Relaxed surfaces of MgCN2 (R-3m)

Miller indices refer to the conventional cell with roughly a = 3.3 Å, c = 14.1 Å. A slab's termination, or an adsorbate's site, needn't be the most stable one. Unless it was free, the lattice is the bulk crystal's, which may come from another functional.

A (01-12) slab (8 C, 8 Mg and 16 N atoms), relaxed in r2SCAN+rVV10 with the first 8 atoms held:
32
Lattice="3.2488 0 0 0 5.0667 0 0 0 33.521" pbc="T T F"
N 1.624 2.298 15.001
Mg 0 0.901 15.454
C 1.624 3.434 15.454
N 1.624 4.57 15.907
N 0 1.256 17.614
C 0 2.392 18.067
Mg 1.624 4.926 18.067
N 0 3.529 18.52
N 0 0.399 7.272
C 0 1.566 7.601
Mg 1.624 4.167 7.73
N 0 2.751 7.959
N 1.624 4.377 9.854
Mg 0 2.99 10.214
C 1.624 0.463 10.257
N 1.624 1.616 10.659
N 0 3.332 12.399
Mg 1.624 1.947 12.842
C 0 4.471 12.842
N 0 0.546 13.284
N 1.624 0.214 20.237
C 1.624 1.355 20.679
Mg 0 3.88 20.679
N 1.624 2.495 21.122
N 0 4.21 22.862
C 0 0.297 23.264
Mg 1.624 2.836 23.307
N 0 1.449 23.667
N 1.624 3.076 25.562
Mg 0 1.659 25.791
C 1.624 4.26 25.92
N 1.624 0.361 26.249
